Relaxed surfaces of AlGaZnGeN4 (I-4)

Miller indices refer to the conventional cell with roughly a = 4.5 Å, c = 8.9 Å. A slab's termination, or an adsorbate's site, needn't be the most stable one. Unless it was free, the lattice is the bulk crystal's, which may come from another functional.

A (102) slab (7 Al, 7 Ga, 7 Ge, 28 N and 7 Zn atoms), relaxed in r2SCAN with the first 24 atoms held:
56
Lattice="4.4554 0 0 0 12.6153 0 0 0 23.5439" pbc="T T F"
N 1.088 4.793 10.124
Zn 0 0.014 10.217
N 1.214 1.631 10.221
Ga 0 3.167 10.217
Al 0 6.321 10.217
Ge 0 9.475 10.217
N 1.013 7.902 10.258
N 1.14 10.959 10.266
N 3.316 9.527 11.701
N 3.241 0.021 11.835
Ge 2.228 1.594 11.794
N 3.367 3.077 11.843
Zn 2.228 4.748 11.794
N 3.442 6.365 11.798
Ga 2.228 7.902 11.794
Al 2.228 11.055 11.794
N 1.088 1.646 13.278
Ga 0 0.02 13.371
Al 0 3.174 13.371
N 1.013 4.755 13.412
Ge 0 6.328 13.371
N 1.14 7.812 13.42
Zn 0 9.482 13.371
N 1.214 11.099 13.375
N 1.003 7.953 6.893
N 1.24 4.782 7.047
N 1.085 1.501 7.123
N 1.01 11.053 7.094
Zn 0.185 3.202 7.207
Ga 0.243 6.336 7.231
Al 0.165 9.453 7.242
Ge 0.203 0.009 7.346
N 3.265 0.05 8.538
Zn 2.21 7.876 8.524
Al 2.221 1.622 8.595
Ge 2.23 4.744 8.593
N 3.412 9.518 8.641
Ga 2.237 11.029 8.634
N 3.246 3.169 8.658
N 3.359 6.235 8.669
N 3.319 6.373 14.879
Zn 2.224 1.601 15.013
N 3.407 3.205 14.959
Ga 2.24 4.783 14.98
Al 2.212 7.889 15.022
N 3.226 9.495 15.005
Ge 2.228 11.049 14.971
N 3.334 12.552 15.004
Al 0.158 0.023 16.318
Ge 0.232 3.177 16.306
Ga 0.207 9.452 16.298
Zn 0.217 6.323 16.419
N 1.094 11.114 16.434
N 1.167 7.946 16.532
N 0.927 1.591 16.637
N 1.159 4.647 16.599

A (110) slab (8 Al, 8 Ga, 8 Ge, 32 N and 8 Zn atoms), relaxed in r2SCAN:
64
Lattice="6.3008 0 0 0 8.93 0 0 0 26.5416" pbc="T T F"
Ge 1.461 2.401 6.705
N 0.038 1.232 7.014
Ga 4.529 1.726 7.275
N 4.463 6.523 7.565
Zn 2.983 0.081 8.346
Al 0.051 8.87 8.349
N 1.718 3.423 8.408
N 4.868 7.363 8.381
N 4.635 3.3 8.563
Al 3.255 4.549 8.574
N 1.501 7.801 8.606
Zn 0.013 4.31 8.715
N 6.218 1.089 9.949
Ga 1.565 2.213 10.03
Ge 4.72 2.197 10.124
N 3.083 5.616 10.07
Ge 1.574 6.741 10.073
N 3.195 1.117 10.169
N 0.06 5.599 10.215
Ga 4.712 6.643 10.249
N 4.818 3.3 11.633
N 1.482 3.275 11.699
Al 0.012 4.444 11.71
Zn 3.135 4.436 11.707
N 1.659 7.762 11.659
Zn 0.011 8.921 11.654
Al 3.136 8.908 11.681
N 4.638 7.781 11.805
N 3.099 1.126 13.166
Ge 1.574 2.206 13.229
N 6.25 5.59 13.196
N 0.051 1.125 13.346
Ga 4.725 2.215 13.273
Ga 1.576 6.68 13.269
Ge 4.727 6.671 13.313
N 3.202 5.591 13.376
N 1.663 3.316 14.737
N 4.819 7.74 14.842
Zn 3.165 8.901 14.835
Al 6.289 8.909 14.831
N 4.642 3.297 14.883
Al 3.165 4.443 14.861
Zn 6.289 4.456 14.887
N 1.483 7.764 14.908
N 6.241 1.134 16.327
Ga 1.589 2.178 16.293
N 3.106 5.582 16.373
Ge 1.581 6.662 16.417
N 3.217 1.151 16.471
Ge 4.727 2.276 16.468
Ga 4.736 6.678 16.512
N 0.083 5.554 16.593
Zn 6.287 8.775 17.826
N 4.8 3.336 17.936
Al 3.046 0.084 17.968
N 1.666 7.765 17.979
N 4.583 7.888 18.134
N 1.433 2.898 18.16
Al 6.25 4.405 18.192
Zn 3.318 4.546 18.196
N 1.838 2.058 18.977
Ga 1.772 6.191 19.267
N 6.262 5.697 19.528
Ge 4.839 6.866 19.837

A (121) slab (6 Al, 6 Ga, 6 Ge, 24 N and 6 Zn atoms), relaxed in r2SCAN with the first 18 atoms held:
48
Lattice="5.4645 0 0 -0.0157 8.3403 0 0 0 25.2815" pbc="T T F"
N 3.67 1.849 10.533
Ge 4.549 5.358 10.859
N 2.785 4.82 11.176
Zn 3.633 8.337 11.346
N 1.735 7.71 11.658
Ga 2.732 2.975 11.832
N 0.907 2.289 12.015
Al 1.816 5.953 12.318
N 0.022 5.422 12.477
Ge 0.916 0.592 12.804
N 4.617 0.053 13.12
Zn 0 3.57 13.29
N 3.567 2.943 13.603
Ga 4.549 6.548 13.776
N 2.724 5.862 13.96
Al 3.648 1.187 14.263
N 1.854 0.655 14.422
Ge 2.732 4.165 14.749
Ge 0.705 6.89 7.053
N 4.61 5.991 7.297
Zn 5.403 0.938 7.621
N 3.582 0.556 7.764
N 2.737 3.452 8.082
Ga 4.326 4.357 8.11
Al 3.568 7.163 8.354
N 1.804 6.592 8.581
Ge 2.785 1.796 8.831
N 1.003 1.251 9.21
Zn 1.797 4.725 9.303
N 5.396 4.131 9.728
Ga 0.886 7.713 9.901
N 4.514 7.045 10.064
Al 5.455 2.374 10.357
N 0.972 3.662 15.189
Zn 1.834 7.16 15.174
N 5.403 6.502 15.423
Ga 0.936 1.801 15.812
N 4.596 1.081 15.967
Al 5.447 4.858 16.285
N 3.659 4.209 16.452
Ge 4.724 7.669 16.673
Zn 3.45 2.3 17.055
N 3.009 7.206 17.087
Ga 2.534 5.425 17.411
N 1.727 1.665 17.556
N 0.724 5.611 17.875
Al 1.774 8.266 17.885
N 0.396 7.07 18.095

A (112) slab (4 Al, 4 Ga, 4 Ge, 16 N and 4 Zn atoms), relaxed in r2SCAN with the first 12 atoms held:
32
Lattice="5.4645 0 0 0 6.3008 0 0 0 24.2301" pbc="T T F"
Zn 3.648 0 11.413
Ge 0.916 1.575 11.413
Al 3.648 3.15 11.413
Ga 0.916 4.726 11.413
N 4.617 1.665 12.032
N 1.854 3.097 11.966
N 1.751 0.053 12.112
N 4.556 4.636 12.118
Al 1.832 0 13.988
Ga 4.564 1.575 13.988
Zn 1.832 3.15 13.988
Ge 4.564 4.726 13.988
N 1.851 3.195 7.549
Ga 2.605 1.764 8.666
Zn 0.108 3.171 8.708
Ge 2.586 4.49 8.69
N 3.524 6.241 8.92
Al 5.344 6.287 9.106
N 0.905 4.863 9.519
N 0.834 1.46 9.573
N 3.701 3.206 9.556
N 2.795 4.809 14.578
N 0.049 6.223 14.592
N 2.743 1.493 14.662
N 5.405 3.228 14.69
Al 5.271 2.903 16.516
Ga 3.04 4.773 16.516
Zn 5.284 0.241 16.646
Ge 2.653 1.583 16.606
N 0.94 1.708 17.137
N 3.589 3.116 17.109
N 3.466 0.068 17.282
